Relaxed structures: Fm-3m Pt(111) on Pm-3m Fe4N(111)

4 cells of Pt(111) on 1 of Fe4N(111), with [01-1] along [10-1]; the film is strained by −3.7% and −3.7% in the plane and +5.1% along its normal. The learned potential PET-MAD placed the film on the substrate, for up to three pairs of terminations. DFT then relaxed up to 6 Å on each side of the interface, with the rest of the substrate held and the rest of the film rigid, and the same atoms of each slab alone.

The interface (Fe24N6Pt24), relaxed in r2SCAN+rVV10:
54
Lattice="5.359 0 0 -2.6795 4.641 0 0 0 40.32" pbc="T T F"
N 0 3.094 7.106
Fe 0 1.547 8.2
Fe 2.679 1.547 8.2
Fe -1.34 3.867 8.2
Fe 1.34 3.867 8.2
N 0 0 9.294
Fe 1.34 0.773 10.387
Fe 4.019 0.773 10.387
Fe 0 3.094 10.387
Fe 2.679 3.094 10.387
N 2.679 1.547 11.481
Fe 0 0 12.575
Fe 2.679 0 12.575
Fe -1.34 2.321 12.575
Fe 1.34 2.321 12.575
N 0 3.094 13.669
Fe 0.003 1.541 14.742
Fe 2.681 1.546 14.739
Fe -1.342 3.869 14.742
Fe 1.347 3.868 14.742
N -2.677 4.64 15.843
Fe 1.356 0.777 16.93
Fe 4.012 0.778 16.927
Fe 0.006 3.091 16.875
Fe 2.685 3.079 16.929
N 2.687 1.544 18.028
Fe -1.263 2.349 19.135
Fe 1.291 2.352 19.137
Fe -2.664 4.635 19.07
Fe 0.016 4.565 19.136
Pt 1.352 0.768 21.233
Pt 4.033 0.768 21.233
Pt 2.693 3.09 21.233
Pt 0.013 3.088 21.252
Pt 0.049 1.542 23.665
Pt 2.727 1.542 23.662
Pt -1.291 3.862 23.666
Pt 1.389 3.863 23.665
Pt 0.036 0.041 26.053
Pt 2.716 0.041 26.052
Pt -1.304 2.361 26.052
Pt 1.375 2.362 26.052
Pt 1.286 0.885 28.426
Pt 3.966 0.885 28.426
Pt -0.053 3.205 28.426
Pt 2.626 3.205 28.426
Pt -0.05 1.656 30.799
Pt 2.63 1.656 30.799
Pt -1.389 3.976 30.799
Pt 1.29 3.976 30.799
Pt -0.053 0.107 33.221
Pt 2.627 0.107 33.221
Pt -1.393 2.428 33.221
Pt 1.287 2.428 33.221

The strained slab of Fm-3m Pt(111) alone (Pt24), relaxed in r2SCAN+rVV10:
24
Lattice="5.359 0 0 -2.6795 4.641 0 0 0 25.6" pbc="T T F"
Pt -1.012 2.263 6.819
Pt 1.667 2.263 6.819
Pt -2.352 4.583 6.819
Pt 0.327 4.583 6.819
Pt 1.199 0.98 9.236
Pt 3.878 0.98 9.236
Pt -0.141 3.3 9.236
Pt 2.538 3.3 9.236
Pt -0.741 2.096 11.624
Pt 1.939 2.096 11.624
Pt -2.08 4.417 11.624
Pt 0.599 4.417 11.624
Pt 1.479 0.814 14.016
Pt 4.158 0.814 14.016
Pt 0.139 3.135 14.016
Pt 2.818 3.135 14.016
Pt 0.142 1.585 16.389
Pt 2.822 1.585 16.389
Pt -1.197 3.905 16.389
Pt 1.482 3.905 16.389
Pt 0.139 0.037 18.811
Pt 2.819 0.037 18.811
Pt -1.2 2.357 18.811
Pt 1.479 2.357 18.811
